Relaxed structures: Immm LiC(011) on P-1 In4Sn3O12(001)

6 cells of LiC(011) on 2 of In4Sn3O12(001), with [3-11] along [010]; the film is strained by +2.9% and −3.8% in the plane and −0.2% along its normal. The learned potential PET-MAD placed the film on the substrate, for up to three pairs of terminations. DFT then relaxed up to 6 Å on each side of the interface, with the rest of the substrate held and the rest of the film rigid, and the same atoms of each slab alone.

The interface (72 C, 32 In, 72 Li, 96 O and 24 Sn atoms), relaxed in r2SCAN+rVV10:
296
Lattice="-1.011 6.1835 0 -12.3552 0 0 0 0 57.6" pbc="T T F"
O -12.134 0.258 6.597
O -5.957 0.258 6.597
O -9.467 1.635 6.729
O -3.29 1.635 6.729
Sn -7.613 1.059 7.132
Sn -1.435 1.059 7.132
O -7.353 3.173 7.329
O -1.175 3.173 7.329
In -9.416 3.551 7.636
In -3.239 3.551 7.636
O -9.763 5.561 7.938
O -3.585 5.561 7.938
In -10.771 0.534 8.172
In -4.594 0.534 8.172
O -10.947 2.676 8.73
O -4.769 2.676 8.73
O -7.054 1.22 9.1
O -0.876 1.22 9.1
Sn -12.81 3.22 9.261
Sn -6.633 3.22 9.261
O -12.556 5.202 9.498
O -6.379 5.202 9.498
O -8.636 3.621 9.819
O -2.459 3.621 9.819
In -8.941 5.779 10.078
In -2.764 5.779 10.078
O -9.719 0.814 10.267
O -3.541 0.814 10.267
Sn -9.963 2.646 11.138
Sn -3.785 2.646 11.138
O -12.031 3.021 11.15
O -5.853 3.021 11.15
In -11.96 5.579 11.579
In -5.782 5.579 11.579
O -6.827 0.025 11.796
O -0.65 0.025 11.796
O -10.047 4.69 11.792
O -3.869 4.69 11.792
O -10.704 1.329 12.689
O -4.527 1.329 12.689
O -8.496 2.848 12.693
O -2.318 2.848 12.693
In -6.606 1.951 12.87
In -0.429 1.951 12.87
O -12.68 4.611 13.406
O -6.503 4.611 13.406
Sn -8.591 4.865 13.352
Sn -2.413 4.865 13.352
O -7.889 0.529 14.159
O -1.711 0.529 14.159
In -9.732 1.77 14.478
In -3.554 1.77 14.478
O -9.928 3.975 14.667
O -3.75 3.975 14.667
O -12.088 2.336 14.913
O -5.911 2.336 14.913
Sn -11.863 4.346 15.292
Sn -5.685 4.346 15.292
O -10.482 0.14 15.732
O -4.304 0.14 15.732
O -7.595 4.826 15.801
O -1.417 4.826 15.801
In -6.855 0.782 16.066
In -0.678 0.782 16.066
O -8.716 1.979 16.378
O -2.539 1.979 16.378
In -8.939 3.92 17.148
In -2.761 3.92 17.148
O -11.113 4.09 17.212
O -4.935 4.09 17.212
Sn -9.871 0.665 17.658
Sn -3.694 0.665 17.658
O -11.879 1.328 17.76
O -5.701 1.328 17.76
O -9.05 6 17.806
O -2.873 6 17.806
O -9.748 2.441 18.803
O -3.57 2.441 18.803
O -7.41 3.953 18.757
O -1.232 3.953 18.757
Sn -11.755 3.104 18.905
Sn -5.578 3.104 18.905
O -11.525 5.862 19.351
O -5.347 5.862 19.351
In -7.521 6.032 19.415
In -1.343 6.032 19.415
O -6.732 1.79 20.185
O -0.555 1.79 20.185
In -8.593 2.986 20.497
In -2.416 2.986 20.497
O -11.144 3.628 20.831
O -4.967 3.628 20.831
O -8.865 5.126 20.762
O -2.688 5.126 20.762
Sn -10.775 5.607 21.272
Sn -4.597 5.607 21.272
O -9.538 1.433 21.65
O -3.36 1.433 21.65
O -12.71 5.978 21.896
O -6.532 5.978 21.896
In -11.895 1.999 22.085
In -5.717 1.999 22.085
O -7.56 3.239 22.404
O -1.382 3.239 22.404
Sn -7.869 5.087 23.211
Sn -1.692 5.087 23.211
O -9.957 5.342 23.157
O -3.78 5.342 23.157
In -8.843 1.818 23.693
In -2.665 1.818 23.693
O -6.953 0.921 23.87
O -0.776 0.921 23.87
O -10.922 2.44 23.874
O -4.745 2.44 23.874
O -8.601 3.75 24.753
O -2.456 3.749 24.765
O -12.583 5.244 24.754
O -6.413 5.234 24.775
In -10.69 4.359 24.917
In -4.5 4.378 24.989
O -9.568 0.793 25.394
Sn -11.66 1.079 25.45
Sn -5.509 1.1 25.381
O -3.473 0.805 25.512
O -5.745 2.903 26.32
O -11.943 2.954 26.253
In -7.585 4.204 26.537
In -1.423 4.204 26.533
O -0.722 0.159 26.617
O -6.758 0.217 26.785
O -9.976 4.774 26.931
O -3.891 4.744 27.076
Sn -8.757 0.565 27.268
Sn -2.576 0.546 27.368
O -2.252 2.535 27.568
O -8.527 2.572 27.557
O -10.706 0.906 27.707
In -10.803 3.176 28.066
O -4.391 0.946 28.201
In -4.692 3.093 28.227
O -6.785 4.342 28.58
O -12.997 4.417 28.56
In -5.977 0.135 29.287
In -11.845 0.178 29.327
O -8.137 0.646 29.264
O -1.664 0.618 29.313
Sn -1.525 2.773 29.516
O -11.899 2.274 29.64
Sn -7.922 2.795 29.564
O -9.63 3.831 29.735
O -3.399 3.511 29.842
O -6.009 2.265 29.947
Li -3.278 5.316 30.176
Li -9.677 5.524 30.573
Li -10.728 2.856 30.964
Li -4.832 3.614 31.055
C -12.025 5.923 31.355
C -7.385 5.765 31.47
C -1.252 2.83 31.701
Li -6.451 1.717 31.755
C -8.538 2.521 31.816
Li -2.891 1.45 31.924
C -4.061 5.48 32.014
C -11.695 5.774 32.548
C -7.837 5.881 32.628
C -4.532 2.274 32.827
C -9.318 2.747 32.766
C -0.985 2.751 32.911
C -5.495 3.043 32.992
C -3.402 5.841 33.007
Li -4.639 0.178 33.344
Li -8.833 0.587 33.273
Li -0.481 0.583 33.291
Li -7.344 3.844 33.291
Li -11.357 3.736 33.408
Li -3.032 3.761 33.363
Li -9.455 2.851 35.006
Li -11.956 5.934 34.993
Li -7.93 5.971 34.968
Li -5.34 2.836 35.085
Li -1.177 2.826 35.057
Li -3.688 5.966 35.11
C -4.755 0.574 35.526
C -8.875 0.668 35.486
C -11.386 3.764 35.532
C -7.36 3.771 35.46
C -0.543 0.661 35.566
C -3.121 3.741 35.564
C -9.604 1.016 36.441
C -5.485 1.016 36.441
C -1.367 1.016 36.441
C -12.168 4.108 36.441
C -8.05 4.108 36.441
C -3.932 4.108 36.441
Li -11.613 1.888 36.905
Li -7.495 1.888 36.905
Li -3.376 1.888 36.905
Li -10.059 4.979 36.905
Li -5.941 4.979 36.905
Li -1.823 4.979 36.905
Li -9.866 1.116 38.611
Li -5.747 1.116 38.611
Li -1.629 1.116 38.611
Li -12.43 4.208 38.611
Li -8.312 4.208 38.611
Li -4.193 4.208 38.611
C -11.878 1.991 39.075
C -7.759 1.991 39.075
C -3.641 1.991 39.075
C -10.324 5.083 39.075
C -6.206 5.083 39.075
C -2.087 5.083 39.075
C -12.605 2.405 40.005
C -8.487 2.405 40.005
C -4.369 2.405 40.005
C -11.052 5.496 40.005
C -6.933 5.496 40.005
C -2.815 5.496 40.005
Li -12.05 0.185 40.469
Li -7.932 0.185 40.469
Li -3.813 0.185 40.469
Li -10.496 3.276 40.469
Li -6.378 3.276 40.469
Li -2.26 3.276 40.469
Li -8.749 2.505 42.174
Li -4.63 2.505 42.174
Li -0.512 2.505 42.174
Li -11.313 5.597 42.174
Li -7.195 5.597 42.174
Li -3.077 5.597 42.174
C -12.315 0.288 42.638
C -8.196 0.288 42.638
C -4.078 0.288 42.638
C -10.761 3.38 42.638
C -6.643 3.38 42.638
C -2.524 3.38 42.638
C -8.924 0.702 43.568
C -4.806 0.702 43.568
C -0.687 0.702 43.568
C -11.489 3.793 43.568
C -7.37 3.793 43.568
C -3.252 3.793 43.568
Li -10.933 1.573 44.032
Li -6.815 1.573 44.032
Li -2.696 1.573 44.032
Li -9.38 4.665 44.032
Li -5.261 4.665 44.032
Li -1.143 4.665 44.032
Li -9.186 0.802 45.738
Li -5.067 0.802 45.738
Li -0.949 0.802 45.738
Li -11.751 3.894 45.738
Li -7.632 3.894 45.738
Li -3.514 3.894 45.738
C -11.198 1.677 46.202
C -7.08 1.677 46.202
C -2.961 1.677 46.202
C -9.644 4.769 46.202
C -5.526 4.769 46.202
C -1.407 4.769 46.202
C -11.976 2.041 47.106
C -7.858 2.041 47.106
C -3.739 2.041 47.106
C -10.422 5.133 47.106
C -6.304 5.133 47.106
C -2.186 5.133 47.106
Li -9.835 2.935 47.586
Li -5.716 2.935 47.586
Li -1.598 2.935 47.586
Li -12.4 6.027 47.586
Li -8.281 6.027 47.586
Li -4.163 6.027 47.586
Li -12.215 2.15 49.294
Li -8.096 2.15 49.294
Li -3.978 2.15 49.294
Li -10.661 5.241 49.294
Li -6.543 5.241 49.294
Li -2.424 5.241 49.294
C -10.056 3.045 49.779
C -5.938 3.045 49.779
C -1.819 3.045 49.779
C -12.621 6.137 49.779
C -8.502 6.137 49.779
C -4.384 6.137 49.779
C -8.333 0.318 50.625
C -4.215 0.318 50.625
C -0.096 0.318 50.625
C -10.898 3.409 50.625
C -6.779 3.409 50.625
C -2.661 3.409 50.625
Li -10.243 1.203 51.011
Li -6.125 1.203 51.011
Li -2.006 1.203 51.011
Li -12.808 4.294 51.011
Li -8.689 4.294 51.011
Li -4.571 4.294 51.011

The strained slab of Immm LiC(011) alone (72 C and 72 Li atoms), relaxed in r2SCAN+rVV10:
144
Lattice="-1.011 6.1835 0 -12.3552 0 0 0 0 33.6" pbc="T T F"
Li -10.611 1.528 7.103
Li -6.492 1.529 7.103
Li -2.374 1.529 7.103
Li -9.057 4.62 7.103
Li -4.939 4.62 7.103
Li -0.82 4.62 7.103
C -12.514 2.409 7.495
C -8.396 2.41 7.495
C -4.277 2.409 7.496
C -10.961 5.501 7.495
C -6.842 5.501 7.495
C -2.724 5.501 7.496
C -9.245 2.778 8.338
C -5.126 2.778 8.337
C -1.008 2.778 8.338
C -11.809 5.87 8.338
C -7.691 5.87 8.338
C -3.572 5.869 8.338
Li -8.627 0.582 8.835
Li -4.509 0.582 8.835
Li -0.39 0.582 8.835
Li -11.192 3.673 8.835
Li -7.074 3.673 8.835
Li -2.955 3.673 8.835
Li -9.457 2.879 10.528
Li -5.338 2.879 10.528
Li -1.22 2.879 10.528
Li -12.021 5.971 10.528
Li -7.903 5.971 10.528
Li -3.784 5.971 10.528
C -8.867 0.684 11.007
C -4.748 0.684 11.007
C -0.63 0.684 11.007
C -11.431 3.776 11.007
C -7.313 3.776 11.007
C -3.194 3.776 11.007
C -9.642 1.046 11.918
C -5.524 1.046 11.918
C -1.405 1.046 11.918
C -12.207 4.138 11.918
C -8.089 4.138 11.918
C -3.97 4.138 11.918
Li -11.652 1.918 12.382
Li -7.533 1.918 12.382
Li -3.415 1.918 12.382
Li -10.098 5.01 12.382
Li -5.98 5.01 12.382
Li -1.861 5.01 12.382
Li -9.904 1.147 14.087
Li -5.786 1.147 14.087
Li -1.667 1.147 14.087
Li -12.469 4.239 14.087
Li -8.351 4.239 14.087
Li -4.232 4.239 14.087
C -11.916 2.022 14.551
C -7.798 2.022 14.551
C -3.68 2.022 14.551
C -10.363 5.114 14.551
C -6.244 5.114 14.551
C -2.126 5.114 14.551
C -12.644 2.435 15.481
C -8.526 2.435 15.481
C -4.407 2.435 15.481
C -11.09 5.527 15.481
C -6.972 5.527 15.481
C -2.853 5.527 15.481
Li -12.089 0.215 15.945
Li -7.97 0.215 15.945
Li -3.852 0.215 15.945
Li -10.535 3.307 15.945
Li -6.417 3.307 15.945
Li -2.298 3.307 15.945
Li -8.787 2.535 17.651
Li -4.669 2.535 17.651
Li -0.551 2.535 17.651
Li -11.352 5.627 17.651
Li -7.234 5.627 17.651
Li -3.115 5.627 17.651
C -12.353 0.319 18.115
C -8.235 0.319 18.115
C -4.117 0.319 18.115
C -10.8 3.41 18.115
C -6.681 3.41 18.115
C -2.563 3.41 18.115
C -8.963 0.732 19.044
C -4.844 0.732 19.044
C -0.726 0.732 19.044
C -11.527 3.824 19.044
C -7.409 3.824 19.044
C -3.291 3.824 19.044
Li -10.972 1.604 19.508
Li -6.854 1.604 19.508
Li -2.735 1.604 19.508
Li -9.418 4.696 19.508
Li -5.3 4.696 19.508
Li -1.181 4.696 19.508
Li -9.225 0.832 21.214
Li -5.106 0.832 21.214
Li -0.988 0.832 21.214
Li -11.789 3.924 21.214
Li -7.671 3.924 21.214
Li -3.552 3.924 21.214
C -11.237 1.707 21.678
C -7.118 1.707 21.678
C -3 1.707 21.678
C -9.683 4.799 21.678
C -5.564 4.799 21.678
C -1.446 4.799 21.678
C -12.015 2.071 22.582
C -7.896 2.071 22.582
C -3.778 2.071 22.582
C -10.461 5.163 22.582
C -6.343 5.163 22.582
C -2.224 5.163 22.582
Li -9.874 2.966 23.062
Li -5.755 2.966 23.062
Li -1.637 2.966 23.062
Li -12.438 6.057 23.062
Li -8.32 6.057 23.062
Li -4.202 6.057 23.062
Li -12.253 2.18 24.77
Li -8.135 2.18 24.77
Li -4.016 2.18 24.77
Li -10.7 5.272 24.77
Li -6.581 5.272 24.77
Li -2.463 5.272 24.77
C -10.095 3.076 25.256
C -5.976 3.076 25.256
C -1.858 3.076 25.256
C -12.659 6.168 25.256
C -8.541 6.168 25.256
C -4.423 6.168 25.256
C -8.372 0.348 26.101
C -4.253 0.348 26.101
C -0.135 0.348 26.101
C -10.936 3.44 26.101
C -6.818 3.44 26.101
C -2.7 3.44 26.101
Li -10.282 1.233 26.487
Li -6.163 1.233 26.487
Li -2.045 1.233 26.487
Li -12.847 4.325 26.487
Li -8.728 4.325 26.487
Li -4.61 4.325 26.487

The interface (72 C, 32 In, 72 Li, 96 O and 24 Sn atoms), relaxed in r2SCAN+rVV10:
296
Lattice="-1.011 6.1835 0 -12.3552 0 0 0 0 57.6" pbc="T T F"
O -7.908 5.146 6.593
O -1.73 5.146 6.593
O -10.549 0.513 6.849
O -4.371 0.513 6.849
In -9.637 5.996 6.981
In -3.459 5.996 6.981
O -8.449 2.102 7.394
O -2.271 2.102 7.394
Sn -10.434 2.302 7.769
Sn -4.256 2.302 7.769
O -10.886 4.237 7.92
O -4.708 4.237 7.92
In -12.871 5.463 8.211
In -6.693 5.463 8.211
O -11.987 1.51 8.79
O -5.81 1.51 8.79
O -9.058 6.157 9.063
O -2.88 6.157 9.063
Sn -7.702 1.959 9.308
Sn -1.524 1.959 9.308
O -7.365 3.924 9.662
O -1.188 3.924 9.662
O -9.685 2.463 9.769
O -3.507 2.463 9.769
In -10.014 4.613 10.064
In -3.836 4.613 10.064
O -11.844 5.729 10.279
O -5.666 5.729 10.279
In -11.041 1.469 11.132
In -4.863 1.469 11.132
O -7.017 1.75 11.241
O -0.84 1.75 11.241
Sn -12.975 4.428 11.603
Sn -6.798 4.428 11.603
O -8.795 5.096 11.723
O -2.617 5.096 11.723
O -11.133 3.585 11.769
O -4.955 3.585 11.769
O -9.492 1.538 12.721
O -3.315 1.538 12.721
O -11.831 0.026 12.767
O -5.653 0.026 12.767
Sn -7.66 0.689 12.869
Sn -1.483 0.689 12.869
O -7.43 3.447 13.314
O -1.252 3.447 13.314
In -9.604 3.617 13.378
In -3.426 3.617 13.378
O -9.826 5.559 14.148
O -3.649 5.559 14.148
In -10.676 0.572 14.46
In -4.499 0.572 14.46
O -10.948 2.712 14.725
O -4.77 2.712 14.725
O -7.05 1.214 14.794
O -0.872 1.214 14.794
Sn -12.858 3.192 15.235
Sn -6.68 3.192 15.235
O -12.632 5.202 15.613
O -6.454 5.202 15.613
O -8.615 3.563 15.86
O -2.437 3.563 15.86
In -8.811 5.768 16.048
In -2.633 5.768 16.048
O -9.643 0.825 16.368
O -3.465 0.825 16.368
O -12.04 2.927 17.121
O -5.862 2.927 17.121
Sn -9.952 2.673 17.174
Sn -3.774 2.673 17.174
In -11.936 5.586 17.656
In -5.759 5.586 17.656
O -6.827 0.025 17.837
O -0.65 0.025 17.837
O -10.047 4.69 17.833
O -3.869 4.69 17.833
O -10.704 1.329 18.73
O -4.527 1.329 18.73
O -8.496 2.848 18.734
O -2.318 2.848 18.734
In -6.606 1.951 18.912
In -0.429 1.951 18.912
O -12.68 4.611 19.447
O -6.503 4.611 19.447
Sn -8.591 4.865 19.394
Sn -2.413 4.865 19.394
O -7.889 0.529 20.2
O -1.711 0.529 20.2
In -9.732 1.77 20.519
In -3.554 1.77 20.519
O -9.928 3.975 20.708
O -3.75 3.975 20.708
O -12.088 2.336 20.954
O -5.911 2.336 20.954
Sn -11.863 4.346 21.333
Sn -5.685 4.346 21.333
O -10.482 0.14 21.773
O -4.304 0.14 21.773
O -7.595 4.826 21.842
O -1.417 4.826 21.842
In -6.855 0.782 22.107
In -0.678 0.782 22.107
O -8.716 1.979 22.419
O -2.539 1.979 22.419
In -8.939 3.92 23.19
In -2.761 3.92 23.19
O -11.113 4.09 23.253
O -4.935 4.09 23.253
Sn -9.871 0.665 23.699
Sn -3.694 0.665 23.699
O -11.879 1.328 23.801
O -5.701 1.328 23.801
O -9.05 6 23.847
O -2.873 6 23.847
O -9.764 2.425 24.82
O -3.564 2.453 24.848
O -7.422 3.928 24.801
O -1.254 3.968 24.838
Sn -11.788 3.091 24.935
Sn -5.571 3.111 24.945
O -5.337 5.816 25.311
O -11.537 5.829 25.37
In -7.492 6.029 25.414
In -1.358 6.059 25.463
O -6.74 1.779 26.25
O -0.574 1.807 26.278
In -8.608 2.836 26.514
In -2.418 3.003 26.594
O -8.887 5.044 26.743
O -11.129 3.535 26.844
O -2.714 5.185 26.844
O -5.028 3.661 26.855
Sn -4.642 5.628 27.242
Sn -10.854 5.504 27.297
O -3.527 1.462 27.554
O -9.452 1.286 27.673
O -6.58 5.954 27.699
O -12.726 5.893 27.874
In -11.732 1.918 28.172
In -5.739 2.019 28.18
O -7.671 3.212 28.595
O -1.765 3.386 28.65
Sn -8.13 5.141 28.688
O -10.088 4.998 29.12
Sn -1.932 5.327 29.11
O -3.988 5.609 29.213
O -0.867 1.131 29.481
In -2.937 1.715 29.625
O -6.984 0.644 29.685
O -4.807 2.726 29.849
In -8.755 1.743 29.896
O -10.719 2.219 29.964
Li -4.83 4.536 30.394
Li -10.658 3.986 30.66
Li -0.837 2.675 30.913
C -1.468 5.006 31.23
Li -11.154 0.71 31.293
Li -7.021 0.047 31.586
Li -5.37 2.609 31.633
C -2.857 1.851 31.806
C -7.746 2.183 31.866
C -10.366 5.7 31.96
C -6.259 5.199 32.062
C -11.983 2.31 32.423
C -1.365 5.027 32.472
C -5.26 4.709 32.63
C -9.619 5.06 32.738
C -7.033 1.895 32.847
C -3.1 1.797 33.021
C -11.061 1.949 33.17
Li -3.304 3.994 33.237
Li -0.984 0.948 33.306
Li -7.724 4.021 33.256
Li -11.65 4.196 33.32
Li -4.944 0.736 33.418
Li -9.188 1.115 33.426
Li -6.825 1.74 35.03
Li -5.251 4.749 34.977
Li -9.418 4.854 34.999
Li -1.181 4.877 34.961
Li -2.785 1.732 35.102
Li -10.938 1.751 35.188
C -4.91 0.787 35.538
C -0.781 0.819 35.534
C -8.966 0.862 35.517
C -7.411 3.928 35.495
C -3.275 3.957 35.496
C -11.557 4.007 35.552
C -12.339 0.486 36.44
C -8.221 0.486 36.44
C -4.103 0.486 36.44
C -10.786 3.577 36.44
C -6.667 3.577 36.44
C -2.549 3.577 36.44
Li -8.776 2.705 36.904
Li -4.658 2.705 36.904
Li -0.539 2.705 36.904
Li -11.341 5.797 36.904
Li -7.223 5.797 36.904
Li -3.104 5.797 36.904
Li -12.078 0.385 38.61
Li -7.959 0.385 38.61
Li -3.841 0.385 38.61
Li -10.524 3.477 38.61
Li -6.405 3.477 38.61
Li -2.287 3.477 38.61
C -12.63 2.602 39.074
C -8.512 2.602 39.074
C -4.393 2.602 39.074
C -11.076 5.694 39.074
C -6.958 5.694 39.074
C -2.84 5.694 39.074
C -11.902 2.189 40.004
C -7.784 2.189 40.004
C -3.666 2.189 40.004
C -10.349 5.28 40.004
C -6.23 5.28 40.004
C -2.112 5.28 40.004
Li -9.893 1.317 40.468
Li -5.775 1.317 40.468
Li -1.656 1.317 40.468
Li -12.458 4.409 40.468
Li -8.339 4.409 40.468
Li -4.221 4.409 40.468
Li -11.64 2.088 42.173
Li -7.522 2.088 42.173
Li -3.404 2.088 42.173
Li -10.087 5.18 42.173
Li -5.968 5.18 42.173
Li -1.85 5.18 42.173
C -9.628 1.213 42.637
C -5.51 1.213 42.637
C -1.392 1.213 42.637
C -12.193 4.305 42.637
C -8.075 4.305 42.637
C -3.956 4.305 42.637
C -8.901 0.8 43.567
C -4.782 0.8 43.567
C -0.664 0.8 43.567
C -11.466 3.892 43.567
C -7.347 3.892 43.567
C -3.229 3.892 43.567
Li -9.456 3.02 44.031
Li -5.338 3.02 44.031
Li -1.219 3.02 44.031
Li -12.021 6.112 44.031
Li -7.902 6.112 44.031
Li -3.784 6.112 44.031
Li -8.639 0.7 45.736
Li -4.521 0.7 45.736
Li -0.402 0.7 45.736
Li -11.204 3.791 45.736
Li -7.085 3.791 45.736
Li -2.967 3.791 45.736
C -9.191 2.916 46.201
C -5.073 2.916 46.201
C -0.955 2.916 46.201
C -11.756 6.008 46.201
C -7.638 6.008 46.201
C -3.519 6.008 46.201
C -12.532 2.553 47.105
C -8.413 2.553 47.105
C -4.295 2.553 47.105
C -10.978 5.644 47.105
C -6.859 5.644 47.105
C -2.741 5.644 47.105
Li -10.555 1.658 47.585
Li -6.436 1.658 47.585
Li -2.318 1.658 47.585
Li -13.119 4.75 47.585
Li -9.001 4.75 47.585
Li -4.882 4.75 47.585
Li -12.293 2.444 49.292
Li -8.175 2.444 49.292
Li -4.056 2.444 49.292
Li -10.739 5.535 49.292
Li -6.621 5.535 49.292
Li -2.503 5.535 49.292
C -10.333 1.548 49.778
C -6.215 1.548 49.778
C -2.097 1.548 49.778
C -12.898 4.64 49.778
C -8.78 4.64 49.778
C -4.661 4.64 49.778
C -9.492 1.184 50.624
C -5.373 1.184 50.624
C -1.255 1.184 50.624
C -12.056 4.276 50.624
C -7.938 4.276 50.624
C -3.82 4.276 50.624
Li -11.7 0.299 51.01
Li -7.582 0.299 51.01
Li -3.463 0.299 51.01
Li -10.146 3.391 51.01
Li -6.028 3.391 51.01
Li -1.909 3.391 51.01
